Relaxed structures: P4/mmm Ba2Nb5O9(001) on Immm CsS(101)

9 cells of Ba2Nb5O9(001) on 4 of CsS(101), with [130] along [11-1]; the film is strained by +0.9% and −4.6% in the plane and +1.5% along its normal. The learned potential PET-MAD placed the film on the substrate, for up to three pairs of terminations. DFT then relaxed up to 6 Å on each side of the interface, with the rest of the substrate held and the rest of the film rigid, and the same atoms of each slab alone.

The strained slab of P4/mmm Ba2Nb5O9(001) alone (18 Ba, 45 Nb and 81 O atoms), relaxed in r2SCAN+rVV10:
144
Lattice="12.6108 0 0 -4.0872 11.9301 0 0 0 24" pbc="T T F"
O 3.016 0.354 6.857
O 9.319 0.356 6.882
O 0.459 1.682 6.882
O 6.766 1.679 6.857
O 4.208 3.007 6.882
O 10.515 3.005 6.857
O 1.654 4.33 6.857
O 7.958 4.333 6.882
O -0.903 5.659 6.882
O 5.403 5.656 6.857
O 2.846 6.984 6.882
O 9.153 6.982 6.857
O 0.291 8.307 6.857
O 6.596 8.31 6.882
O -2.267 9.635 6.882
O 4.041 9.633 6.857
O 1.484 10.961 6.882
O 7.791 10.958 6.857
Nb 4.889 1.022 6.966
Nb 8.639 2.348 6.965
Nb -0.223 3.674 6.966
Nb 3.527 4.999 6.966
Nb 7.276 6.324 6.966
Nb -1.585 7.65 6.966
Nb 2.165 8.976 6.966
Nb 5.914 10.302 6.966
Nb -2.947 11.627 6.965
Nb 3.015 0.358 8.943
Nb 9.32 0.359 8.93
Nb 0.458 1.686 8.93
Nb 6.764 1.683 8.943
Nb 4.208 3.01 8.93
Nb 10.514 3.009 8.943
Nb 1.652 4.335 8.943
Nb 7.957 4.338 8.93
Nb -0.904 5.662 8.93
Nb 5.402 5.66 8.943
Nb 2.845 6.988 8.93
Nb 9.151 6.986 8.943
Nb 0.29 8.311 8.943
Nb 6.595 8.313 8.93
Nb -2.266 9.639 8.93
Nb 4.039 9.637 8.943
Nb 1.483 10.965 8.93
Nb 7.789 10.963 8.943
O 11.195 1.021 9.029
O 2.334 2.346 9.028
O 6.083 3.672 9.028
O 9.833 4.998 9.029
O 0.972 6.323 9.028
O 4.721 7.649 9.028
O 8.471 8.974 9.028
O -0.391 10.3 9.028
O 3.359 11.625 9.028
Nb 4.89 1.019 11.006
Nb 8.64 2.345 11.006
Nb -0.222 3.67 11.006
Nb 3.528 4.996 11.006
Nb 7.277 6.321 11.006
Nb -1.584 7.647 11.006
Nb 2.165 8.972 11.006
Nb 5.915 10.298 11.006
Nb -2.947 11.624 11.006
O 3.015 0.356 11.104
O 9.321 0.356 11.106
O 0.46 1.682 11.106
O 6.765 1.682 11.104
O 4.209 3.008 11.106
O 10.514 3.008 11.104
O 1.653 4.333 11.104
O 7.959 4.333 11.106
O -0.903 5.659 11.106
O 5.402 5.659 11.104
O 2.847 6.984 11.106
O 9.152 6.984 11.104
O 0.29 8.31 11.104
O 6.596 8.31 11.106
O -2.265 9.635 11.106
O 4.04 9.635 11.104
O 1.484 10.961 11.106
O 7.789 10.961 11.104
Ba 11.196 1.02 13.031
Ba 2.335 2.346 13.031
Ba 6.084 3.672 13.031
Ba 9.834 4.997 13.031
Ba 0.973 6.323 13.031
Ba 4.722 7.648 13.031
Ba 8.471 8.974 13.031
Ba -0.39 10.3 13.031
Ba 3.36 11.625 13.031
O 4.886 1.017 13.171
O 8.636 2.343 13.171
O -0.225 3.668 13.171
O 3.524 4.994 13.171
O 7.274 6.32 13.171
O -1.588 7.645 13.171
O 2.162 8.971 13.171
O 5.911 10.296 13.171
O -2.95 11.622 13.171
O 3.012 0.358 15.178
O 9.319 0.356 15.191
Nb 4.888 1.02 15.165
O 0.458 1.682 15.191
O 6.762 1.683 15.178
Nb 8.638 2.345 15.165
O 4.207 3.007 15.191
O 10.511 3.009 15.178
Nb -0.223 3.671 15.165
O 1.65 4.335 15.178
O 7.957 4.333 15.191
Nb 3.526 4.996 15.165
O -0.904 5.658 15.191
O 5.399 5.66 15.178
Nb 7.276 6.322 15.165
O 2.845 6.984 15.191
O 9.149 6.986 15.178
Nb -1.586 7.647 15.165
O 0.288 8.311 15.178
O 6.595 8.309 15.191
Nb 2.164 8.973 15.165
O -2.267 9.635 15.191
O 4.037 9.637 15.178
Nb 5.913 10.299 15.165
O 1.483 10.961 15.191
O 7.786 10.963 15.178
Nb -2.948 11.624 15.165
Ba 11.2 1.022 17.089
Ba 2.339 2.348 17.089
Ba 6.088 3.673 17.089
Ba 9.838 4.999 17.089
Ba 0.976 6.324 17.089
Ba 4.726 7.65 17.089
Ba 8.475 8.976 17.089
Ba -0.386 10.301 17.089
Ba 3.363 11.627 17.089
O 4.886 1.013 17.171
O 8.635 2.338 17.171
O -0.226 3.664 17.171
O 3.523 4.989 17.171
O 7.273 6.315 17.171
O -1.589 7.641 17.171
O 2.161 8.966 17.171
O 5.91 10.292 17.171
O -2.951 11.617 17.171
